Relaxed structures from a DFT study of the reaction CH3* + H* → CH4(g) (recombinative desorption) at neighbouring atoms of two dimers in one row (Si-CH3 and Ge-H) on otherwise H-covered Si(001)-2×1

They can include metastable forms and reference structures, such as a clean host or a free molecule. Learned potentials proposed many of the starting structures, and made any amorphous part.

A slab (CGeH50Si111), relaxed in r2SCAN+rVV10 with the first 64 atoms held:
163
Lattice="15.3748 0 0 0 15.3748 0 0 0 25" pbc="T T F"
H 1.922 0.789 6
H 5.766 0.789 6
H 9.609 0.789 6
H 13.453 0.789 6
H 1.922 3.055 6
H 5.766 3.055 6
H 9.609 3.055 6
H 13.453 3.055 6
H 1.922 4.633 6
H 5.766 4.633 6
H 9.609 4.633 6
H 13.453 4.633 6
H 1.922 6.899 6
H 5.766 6.899 6
H 9.609 6.899 6
H 13.453 6.899 6
H 1.922 8.476 6
H 5.766 8.476 6
H 9.609 8.476 6
H 13.453 8.476 6
H 1.922 10.742 6
H 5.766 10.742 6
H 9.609 10.742 6
H 13.453 10.742 6
H 1.922 12.32 6
H 5.766 12.32 6
H 9.609 12.32 6
H 13.453 12.32 6
H 1.922 14.586 6
H 5.766 14.586 6
H 9.609 14.586 6
H 13.453 14.586 6
Si 1.922 1.922 6.968
Si 5.766 1.922 6.968
Si 9.609 1.922 6.968
Si 13.453 1.922 6.968
Si 1.922 5.766 6.968
Si 5.766 5.766 6.968
Si 9.609 5.766 6.968
Si 13.453 5.766 6.968
Si 1.922 9.609 6.968
Si 5.766 9.609 6.968
Si 9.609 9.609 6.968
Si 13.453 9.609 6.968
Si 1.922 13.453 6.968
Si 5.766 13.453 6.968
Si 9.609 13.453 6.968
Si 13.453 13.453 6.968
Si 0 1.922 8.327
Si 3.844 1.922 8.327
Si 7.687 1.922 8.327
Si 11.531 1.922 8.327
Si 0 5.766 8.327
Si 3.844 5.766 8.327
Si 7.687 5.766 8.327
Si 11.531 5.766 8.327
Si 0 9.609 8.327
Si 3.844 9.609 8.327
Si 7.687 9.609 8.327
Si 11.531 9.609 8.327
Si 0 13.453 8.327
Si 3.844 13.453 8.327
Si 7.687 13.453 8.327
Si 11.531 13.453 8.327
Si 3.876 0.001 9.684
Si 7.655 -0.001 9.685
Si 11.564 0.001 9.684
Si 15.342 0 9.684
Si 3.877 3.844 9.683
Si 7.655 3.843 9.684
Si 11.564 3.844 9.684
Si 15.342 3.844 9.684
Si 3.876 7.687 9.684
Si 7.655 7.687 9.685
Si 11.565 7.687 9.684
Si 15.342 7.688 9.685
Si 3.878 11.531 9.685
Si 7.656 11.531 9.686
Si 11.562 11.532 9.686
Si 15.342 11.531 9.685
Si 1.922 0 10.958
Si 9.611 0 10.96
Si 1.923 3.845 10.959
Si 9.61 3.845 10.958
Si 1.922 7.687 10.956
Si 9.612 7.688 10.958
Si 1.922 11.532 10.958
Si 9.607 11.529 10.964
Si 5.765 0.002 11.126
Si 13.454 0.001 11.125
Si 5.766 3.844 11.124
Si 13.453 3.845 11.126
Si 5.764 7.685 11.125
Si 13.454 7.687 11.125
Si 5.767 11.531 11.128
Si 13.452 11.532 11.127
Si 1.922 1.923 12.273
Si 9.609 1.924 12.274
Si 1.922 5.767 12.274
Si 9.611 5.768 12.272
Si 1.921 9.609 12.273
Si 9.608 9.605 12.278
Si 1.921 13.453 12.275
Si 9.609 13.453 12.278
Si 5.765 1.924 12.527
Si 13.454 1.923 12.526
Si 5.769 5.763 12.527
Si 13.452 5.765 12.528
Si 5.766 9.606 12.527
Si 13.452 9.608 12.526
Si 5.763 13.454 12.526
Si 13.452 13.455 12.526
Si 0.109 1.922 13.766
Si 3.734 1.922 13.767
Si 7.796 1.928 13.766
Si 11.422 1.924 13.767
Si 0.109 5.766 13.766
Si 3.736 5.766 13.766
Si 7.799 5.773 13.765
Si 11.423 5.768 13.768
Si 0.108 9.61 13.764
Si 3.735 9.61 13.766
Si 7.794 9.576 13.766
Si 11.423 9.604 13.771
Si 0.11 13.454 13.767
Si 3.733 13.453 13.767
Si 7.792 13.474 13.764
Si 11.424 13.455 13.769
Si 0.717 0.001 14.988
Si 3.126 0.001 14.988
Si 8.404 0.011 14.988
Si 10.813 0.003 14.989
Si 0.718 3.844 14.987
Si 3.126 3.845 14.988
Si 8.406 3.849 14.98
Si 10.814 3.846 14.985
Si 0.717 7.688 14.986
Si 3.125 7.688 14.985
Si 8.386 7.676 15.025
Si 10.799 7.685 14.988
Si 0.718 11.531 14.986
Si 3.126 11.53 14.987
Ge 8.4 11.528 15.018
Si 10.847 11.529 14.993
H 0.183 0.001 16.382
H 3.661 0 16.382
H 7.867 0.007 16.382
H 11.348 0.008 16.382
H 0.183 3.846 16.381
H 3.664 3.847 16.381
H 7.873 3.844 16.376
H 11.346 3.845 16.381
H 0.186 7.688 16.381
H 3.659 7.688 16.381
H 11.341 7.684 16.381
H 0.184 11.528 16.381
H 3.662 11.53 16.38
H 11.388 11.529 16.385
H 7.849 11.537 16.454
H 6.598 7.688 16.751
C 7.69 7.678 16.777
H 8.015 6.789 17.321
H 8.025 8.559 17.325

A slab (CGeH52Si111), relaxed in r2SCAN+rVV10 with the first 64 atoms held:
165
Lattice="15.3748 0 0 0 15.3748 0 0 0 25" pbc="T T F"
H 1.922 0.789 6
H 5.766 0.789 6
H 9.609 0.789 6
H 13.453 0.789 6
H 1.922 3.055 6
H 5.766 3.055 6
H 9.609 3.055 6
H 13.453 3.055 6
H 1.922 4.633 6
H 5.766 4.633 6
H 9.609 4.633 6
H 13.453 4.633 6
H 1.922 6.899 6
H 5.766 6.899 6
H 9.609 6.899 6
H 13.453 6.899 6
H 1.922 8.476 6
H 5.766 8.476 6
H 9.609 8.476 6
H 13.453 8.476 6
H 1.922 10.742 6
H 5.766 10.742 6
H 9.609 10.742 6
H 13.453 10.742 6
H 1.922 12.32 6
H 5.766 12.32 6
H 9.609 12.32 6
H 13.453 12.32 6
H 1.922 14.586 6
H 5.766 14.586 6
H 9.609 14.586 6
H 13.453 14.586 6
Si 1.922 1.922 6.968
Si 5.766 1.922 6.968
Si 9.609 1.922 6.968
Si 13.453 1.922 6.968
Si 1.922 5.766 6.968
Si 5.766 5.766 6.968
Si 9.609 5.766 6.968
Si 13.453 5.766 6.968
Si 1.922 9.609 6.968
Si 5.766 9.609 6.968
Si 9.609 9.609 6.968
Si 13.453 9.609 6.968
Si 1.922 13.453 6.968
Si 5.766 13.453 6.968
Si 9.609 13.453 6.968
Si 13.453 13.453 6.968
Si 0 1.922 8.327
Si 3.844 1.922 8.327
Si 7.687 1.922 8.327
Si 11.531 1.922 8.327
Si 0 5.766 8.327
Si 3.844 5.766 8.327
Si 7.687 5.766 8.327
Si 11.531 5.766 8.327
Si 0 9.609 8.327
Si 3.844 9.609 8.327
Si 7.687 9.609 8.327
Si 11.531 9.609 8.327
Si 0 13.453 8.327
Si 3.844 13.453 8.327
Si 7.687 13.453 8.327
Si 11.531 13.453 8.327
Si 3.876 0 9.683
Si 7.655 0 9.684
Si 11.565 0 9.683
Si 15.343 0 9.683
Si 3.876 3.844 9.683
Si 7.654 3.844 9.683
Si 11.565 3.843 9.683
Si 15.342 3.844 9.684
Si 3.877 7.687 9.684
Si 7.656 7.688 9.685
Si 11.564 7.687 9.684
Si 15.342 7.687 9.684
Si 3.877 11.531 9.685
Si 7.655 11.531 9.685
Si 11.562 11.531 9.686
Si 15.341 11.531 9.684
Si 1.922 0 10.958
Si 9.611 0.001 10.957
Si 1.922 3.844 10.958
Si 9.61 3.843 10.955
Si 1.922 7.687 10.958
Si 9.611 7.689 10.96
Si 1.921 11.531 10.958
Si 9.607 11.53 10.963
Si 5.765 0.002 11.124
Si 13.454 0.001 11.124
Si 5.765 3.844 11.125
Si 13.453 3.843 11.125
Si 5.765 7.687 11.125
Si 13.453 7.687 11.125
Si 5.767 11.53 11.128
Si 13.451 11.531 11.127
Si 1.922 1.922 12.274
Si 9.609 1.923 12.272
Si 1.922 5.765 12.273
Si 9.609 5.764 12.271
Si 1.921 9.609 12.274
Si 9.607 9.608 12.282
Si 1.921 13.453 12.274
Si 9.609 13.455 12.275
Si 5.765 1.923 12.527
Si 13.453 1.922 12.526
Si 5.765 5.765 12.527
Si 13.453 5.765 12.525
Si 5.764 9.606 12.529
Si 13.451 9.607 12.528
Si 5.763 13.456 12.526
Si 13.453 13.455 12.526
Si 0.109 1.922 13.767
Si 3.734 1.922 13.767
Si 7.797 1.928 13.766
Si 11.422 1.922 13.765
Si 0.109 5.765 13.766
Si 3.734 5.765 13.767
Si 7.798 5.761 13.764
Si 11.422 5.764 13.763
Si 0.108 9.609 13.767
Si 3.733 9.609 13.768
Si 7.793 9.588 13.771
Si 11.423 9.606 13.775
Si 0.109 13.453 13.767
Si 3.733 13.453 13.768
Si 7.794 13.476 13.76
Si 11.424 13.457 13.767
Si 0.717 0 14.987
Si 3.125 0 14.987
Si 8.404 0.012 14.987
Si 10.812 0.003 14.988
Si 0.717 3.844 14.986
Si 3.125 3.844 14.987
Si 8.407 3.845 14.986
Si 10.815 3.843 14.985
Si 0.716 7.687 14.986
Si 3.123 7.686 14.986
Si 8.403 7.673 14.993
Si 10.813 7.68 14.99
Si 0.717 11.531 14.987
Si 3.125 11.531 14.987
Ge 8.399 11.537 15.023
Si 10.847 11.535 14.995
H 0.181 0 16.38
H 3.661 0.001 16.381
H 7.866 0.007 16.38
H 11.348 0.004 16.381
H 0.182 3.844 16.38
H 3.661 3.844 16.381
H 7.872 3.849 16.381
H 11.353 3.842 16.377
H 0.18 7.686 16.38
H 3.655 7.685 16.381
H 7.859 7.665 16.383
H 11.359 7.668 16.379
H 0.181 11.531 16.38
H 3.661 11.531 16.381
H 11.396 11.544 16.382
H 7.839 11.552 16.452
H 9.905 9.582 17.597
C 9.386 9.451 18.545
H 8.369 9.826 18.455
H 9.362 8.393 18.798
H 9.912 10.004 19.321

A slab (CGeH50Si111), relaxed in r2SCAN+rVV10 with the first 64 atoms held:
163
Lattice="15.3748 0 0 0 15.3748 0 0 0 25" pbc="T T F"
H 1.922 0.789 6
H 5.766 0.789 6
H 9.609 0.789 6
H 13.453 0.789 6
H 1.922 3.055 6
H 5.766 3.055 6
H 9.609 3.055 6
H 13.453 3.055 6
H 1.922 4.633 6
H 5.766 4.633 6
H 9.609 4.633 6
H 13.453 4.633 6
H 1.922 6.899 6
H 5.766 6.899 6
H 9.609 6.899 6
H 13.453 6.899 6
H 1.922 8.476 6
H 5.766 8.476 6
H 9.609 8.476 6
H 13.453 8.476 6
H 1.922 10.742 6
H 5.766 10.742 6
H 9.609 10.742 6
H 13.453 10.742 6
H 1.922 12.32 6
H 5.766 12.32 6
H 9.609 12.32 6
H 13.453 12.32 6
H 1.922 14.586 6
H 5.766 14.586 6
H 9.609 14.586 6
H 13.453 14.586 6
Si 1.922 1.922 6.968
Si 5.766 1.922 6.968
Si 9.609 1.922 6.968
Si 13.453 1.922 6.968
Si 1.922 5.766 6.968
Si 5.766 5.766 6.968
Si 9.609 5.766 6.968
Si 13.453 5.766 6.968
Si 1.922 9.609 6.968
Si 5.766 9.609 6.968
Si 9.609 9.609 6.968
Si 13.453 9.609 6.968
Si 1.922 13.453 6.968
Si 5.766 13.453 6.968
Si 9.609 13.453 6.968
Si 13.453 13.453 6.968
Si 0 1.922 8.327
Si 3.844 1.922 8.327
Si 7.687 1.922 8.327
Si 11.531 1.922 8.327
Si 0 5.766 8.327
Si 3.844 5.766 8.327
Si 7.687 5.766 8.327
Si 11.531 5.766 8.327
Si 0 9.609 8.327
Si 3.844 9.609 8.327
Si 7.687 9.609 8.327
Si 11.531 9.609 8.327
Si 0 13.453 8.327
Si 3.844 13.453 8.327
Si 7.687 13.453 8.327
Si 11.531 13.453 8.327
Si 3.876 0.001 9.682
Si 7.657 0 9.684
Si 11.567 0.001 9.681
Si 15.343 0.001 9.682
Si 3.875 3.843 9.682
Si 7.655 3.844 9.683
Si 11.568 3.843 9.68
Si 15.343 3.843 9.682
Si 3.875 7.687 9.683
Si 7.657 7.689 9.688
Si 11.559 7.689 9.688
Si 15.341 7.687 9.683
Si 3.876 11.531 9.684
Si 7.656 11.53 9.687
Si 11.558 11.529 9.689
Si 15.34 11.531 9.684
Si 1.922 0 10.957
Si 9.614 0 10.955
Si 1.922 3.844 10.957
Si 9.613 3.842 10.951
Si 1.92 7.687 10.957
Si 9.606 7.696 10.974
Si 1.92 11.531 10.957
Si 9.604 11.527 10.973
Si 5.764 0.003 11.121
Si 13.456 0.002 11.121
Si 5.764 3.841 11.121
Si 13.455 3.842 11.123
Si 5.763 7.686 11.123
Si 13.453 7.686 11.124
Si 5.765 11.531 11.127
Si 13.451 11.531 11.127
Si 1.922 1.922 12.273
Si 9.612 1.922 12.268
Si 1.921 5.765 12.273
Si 9.613 5.763 12.27
Si 1.918 9.609 12.272
Si 9.611 9.614 12.314
Si 1.921 13.453 12.273
Si 9.613 13.453 12.278
Si 5.765 1.922 12.525
Si 13.454 1.922 12.525
Si 5.758 5.763 12.52
Si 13.455 5.763 12.523
Si 5.752 9.606 12.526
Si 13.455 9.607 12.527
Si 5.76 13.458 12.522
Si 13.455 13.458 12.523
Si 0.109 1.922 13.766
Si 3.735 1.922 13.766
Si 7.799 1.926 13.76
Si 11.422 1.921 13.764
Si 7.788 5.745 13.752
Si 0.109 5.765 13.766
Si 3.732 5.765 13.767
Si 11.426 5.761 13.762
Si 0.109 9.609 13.767
Si 3.727 9.609 13.768
Si 7.76 9.594 13.791
Si 11.441 9.611 13.787
Si 0.109 13.454 13.765
Si 3.733 13.454 13.766
Si 7.787 13.48 13.753
Si 11.43 13.457 13.767
Si 8.423 7.665 14.918
Si 0.717 0 14.986
Si 3.126 0.001 14.986
Si 8.403 0.011 14.982
Si 10.812 0.002 14.986
Si 0.717 3.843 14.986
Si 3.126 3.843 14.986
Si 8.406 3.839 14.984
Si 10.814 3.842 14.984
Si 0.716 7.686 14.986
Si 3.125 7.686 14.988
Si 10.82 7.679 14.984
Si 0.716 11.532 14.985
Si 3.125 11.532 14.986
Ge 8.4 11.545 15.021
Si 10.857 11.539 14.997
H 0.182 0 16.38
H 3.661 0.001 16.38
H 7.865 0.007 16.374
H 11.345 0.006 16.38
H 0.182 3.843 16.38
H 3.661 3.844 16.38
H 7.867 3.84 16.376
H 11.35 3.842 16.378
H 0.18 7.686 16.38
H 3.662 7.688 16.381
H 11.336 7.661 16.384
H 0.18 11.532 16.379
H 3.66 11.531 16.38
H 11.398 11.552 16.388
H 9.45 9.59 17.363
H 7.856 9.797 18.118
C 8.881 9.472 18.284
H 8.889 8.425 18.58
H 9.335 10.079 19.065
